Relaxed surfaces of SrYCuS3 (Pnma)

Miller indices refer to the conventional cell with roughly a = 10.2 Å, b = 3.9 Å, c = 12.9 Å. A slab's termination, or an adsorbate's site, needn't be the most stable one. Unless it was free, the lattice is the bulk crystal's, which may come from another functional.

A (101) slab (8 Cu, 24 S, 8 Sr and 8 Y atoms), relaxed in r2SCAN+rVV10 with the first 26 atoms held:
48
Lattice="3.9182 0 0 0 16.4429 0 0 0 32.0741" pbc="T T F"
Cu 0.98 12.701 11.923
Cu 2.939 3.742 12.147
S 0.98 14.929 12.562
S 2.939 11.64 12.729
S 2.939 7.363 13.389
Sr 0.98 9.68 13.833
Sr 0.98 1.416 13.866
Y 0.98 5.519 13.984
Y 2.939 13.928 14.22
S 2.939 3.7 14.462
S 2.939 16.337 15.522
Cu 2.939 7.475 15.704
S 0.98 13.047 15.882
S 2.939 9.738 16.192
Cu 0.98 15.31 16.37
S 0.98 6.448 16.552
S 0.98 2.642 17.612
Y 0.98 8.857 17.854
Y 2.939 0.822 18.09
Sr 2.939 4.925 18.208
Sr 2.939 13.104 18.241
S 0.98 15.422 18.685
S 0.98 11.144 19.345
S 2.939 7.856 19.512
Cu 0.98 2.6 19.927
Cu 2.939 10.084 20.151
Cu 2.939 1.309 8.021
S 0.98 0.207 8.419
S 2.939 3.593 8.352
S 0.98 12.683 9.607
Y 0.98 2.576 9.784
Sr 2.939 15.251 10.126
Y 2.939 10.931 10.178
S 0.98 9 10.287
Sr 2.939 6.691 10.384
S 0.98 4.846 11.389
S 2.939 1.525 11.578
S 0.98 4.816 20.496
S 2.939 1.495 20.685
Sr 0.98 16.094 21.69
S 2.939 13.784 21.787
Sr 0.98 7.534 21.948
Y 0.98 11.853 21.896
Y 2.939 3.765 22.29
S 2.939 10.101 22.467
S 0.98 2.749 23.722
S 2.939 6.134 23.655
Cu 0.98 5.033 24.053

A (001) slab (8 Cu, 24 S, 8 Sr and 8 Y atoms), relaxed in r2SCAN+rVV10:
48
Lattice="7.8364 0 0 0 10.2115 0 0 0 28.3423" pbc="T T F"
Sr 4.842 7.529 8.175
Sr 6.835 2.589 8.299
S 6.815 5.567 9.12
S 6.806 9.537 9.057
S 2.982 5.642 9.23
S 2.975 9.446 9.154
S 1.035 2.465 10.065
S 4.827 2.47 10.096
Cu 6.939 7.569 10.435
Cu 2.809 7.564 10.483
Y 0.992 10.11 10.853
Y 1.004 5.005 10.967
Y 4.879 10.153 10.953
Y 4.879 4.973 11.068
Cu 2.922 2.457 11.431
Cu 6.856 2.452 11.405
S 0.948 7.579 11.845
S 4.94 7.582 11.812
S 2.913 0.56 12.741
S 6.876 0.563 12.722
S 2.915 4.295 12.813
S 6.881 4.291 12.787
Sr 2.938 7.803 14.081
Sr 6.864 7.814 14.11
Sr 0.973 2.398 14.232
Sr 4.898 2.409 14.261
S 4.922 5.916 15.53
S 0.955 5.921 15.556
S 0.961 9.649 15.62
S 4.923 9.651 15.601
S 2.897 2.63 16.53
S 6.888 2.633 16.497
Cu 0.98 7.759 16.937
Cu 4.914 7.754 16.912
Y 2.958 5.239 17.275
Y 2.957 0.059 17.389
Y 6.833 5.207 17.375
Y 6.844 0.102 17.489
Cu 0.897 2.642 17.908
Cu 5.028 2.648 17.86
S 3.009 7.741 18.246
S 6.801 7.747 18.277
S 4.855 4.569 19.112
S 4.861 0.765 19.189
S 1.022 4.645 19.222
S 1.031 0.674 19.285
Sr 1.002 7.622 20.043
Sr 2.994 2.683 20.167

A (100) slab (8 Cu, 24 S, 8 Sr and 8 Y atoms), relaxed in r2SCAN+rVV10:
48
Lattice="3.9182 0 0 0 12.8878 0 0 0 36.8784" pbc="T T F"
S 0.98 7.633 8.043
Y 2.939 9.324 8.515
S 0.98 11.233 9.057
S 0.98 2.104 10.498
Sr 0.98 6.535 10.731
Cu 2.939 3.15 10.753
Sr 2.939 12.768 10.854
Cu 0.98 9.989 10.994
S 2.939 8.655 11.075
S 2.939 4.902 12.203
S 0.98 11.372 12.833
Y 0.98 3.172 13.057
Y 2.939 9.601 13.586
S 2.939 1.444 13.834
S 0.98 7.836 14.299
Sr 0.98 12.846 15.646
Cu 2.939 2.861 15.66
S 0.98 4.192 15.652
Cu 0.98 9.305 16.096
S 2.939 10.639 16.096
Sr 2.939 6.407 16.157
S 2.939 1.413 17.479
S 0.98 7.948 17.969
Y 0.98 3.139 18.192
Y 2.939 9.749 18.686
S 2.939 4.939 18.91
S 0.98 11.475 19.399
Sr 0.98 6.481 20.721
S 0.98 2.249 20.783
Cu 2.939 3.583 20.782
Sr 2.939 0.042 21.233
S 2.939 8.696 21.226
Cu 0.98 10.026 21.219
S 2.939 5.051 22.579
S 0.98 11.444 23.045
Y 0.98 3.287 23.292
Y 2.939 9.715 23.821
S 2.939 1.516 24.045
S 0.98 7.986 24.675
S 0.98 4.233 25.803
Cu 2.939 2.899 25.885
Sr 0.98 0.119 26.025
Sr 2.939 6.353 26.147
Cu 0.98 9.738 26.125
S 2.939 10.784 26.38
S 2.939 1.655 27.822
Y 0.98 3.564 28.364
S 2.939 5.255 28.835

A (012) slab (16 Cu, 48 S, 16 Sr and 16 Y atoms), relaxed in r2SCAN+rVV10:
96
Lattice="10.2115 0 0 0 15.0832 0 0 0 30.093" pbc="T T F"
Cu 2.379 13.136 8.132
S 0.364 14.121 8.314
S 4.296 14.25 8.418
S 2.423 10.899 8.683
Sr 7.986 0.087 9.164
Y 10.106 11.718 9.288
Sr 2.829 8.073 9.406
Y 4.884 11.936 9.373
S 7.527 12.474 9.707
Cu 2.721 4.694 9.86
S 4.665 5.749 9.988
S 9.352 9.186 9.952
S 5.565 9.316 10.02
S 0.898 5.905 10.134
S 2.654 2.523 10.364
Cu 7.514 10.366 10.695
Sr 2.317 14.735 10.683
Sr 7.377 7.056 10.763
Y 5.18 3.317 10.954
Cu 2.401 11.123 11.044
Y 0.218 3.538 11.062
S 7.775 4.076 11.197
S 6.01 0.748 11.461
S 9.686 0.861 11.53
S 0.524 12.264 11.789
S 4.177 12.372 11.865
S 2.44 8.985 12.121
Cu 7.797 1.962 12.28
Y 10.042 9.664 12.498
Sr 7.868 13.488 12.506
Sr 2.802 6.115 12.647
Y 4.973 9.871 12.615
Cu 2.686 2.599 12.717
S 7.548 10.588 13.079
S 9.302 7.192 13.308
S 5.641 7.304 13.373
S 4.572 3.73 13.475
S 2.66 0.415 13.633
S 0.907 3.839 13.557
Y 5.252 1.102 14.099
Sr 7.454 4.959 14.101
Cu 7.521 8.446 14.087
Y 0.146 1.284 14.216
Sr 2.307 12.588 14.208
Cu 2.419 9.081 14.476
S 7.768 2.045 14.636
S 6 13.719 14.884
S 9.683 13.828 14.949
S 0.529 10.232 15.144
S 4.212 10.34 15.209
S 2.444 6.931 15.457
Cu 7.793 14.979 15.617
Y 10.065 7.693 15.877
Sr 7.904 11.472 15.885
Cu 2.691 0.531 16.007
Sr 2.757 4.017 15.992
Y 4.959 7.875 15.994
S 9.305 5.137 16.536
S 7.551 8.561 16.46
S 5.64 5.247 16.618
S 4.571 1.672 16.72
S 0.91 1.784 16.785
S 2.663 13.471 17.014
Sr 7.41 2.862 17.446
Cu 7.526 6.377 17.376
Y 5.239 14.188 17.478
Sr 2.344 10.572 17.587
Y 0.17 14.396 17.595
Cu 2.415 7.014 17.813
S 7.771 15.074 17.972
S 6.034 11.687 18.229
S 9.688 11.796 18.304
S 0.525 8.115 18.564
S 4.202 8.228 18.632
S 2.437 4.9 18.896
Y 9.994 5.438 19.031
Cu 7.811 12.937 19.049
Y 5.032 5.659 19.139
Sr 2.835 1.92 19.33
Sr 7.894 9.324 19.41
Cu 2.698 13.694 19.398
S 7.557 6.453 19.729
S 9.314 3.072 19.959
S 5.546 3.227 20.105
S 4.647 14.743 20.073
S 0.86 14.874 20.141
Cu 7.491 4.282 20.233
S 2.684 11.585 20.386
Sr 7.382 0.903 20.687
Y 5.327 12.124 20.72
Y 0.105 12.341 20.805
Sr 2.225 8.889 20.929
S 7.788 13.16 21.41
S 5.915 9.809 21.675
S 9.848 9.938 21.779
Cu 7.833 10.924 21.961
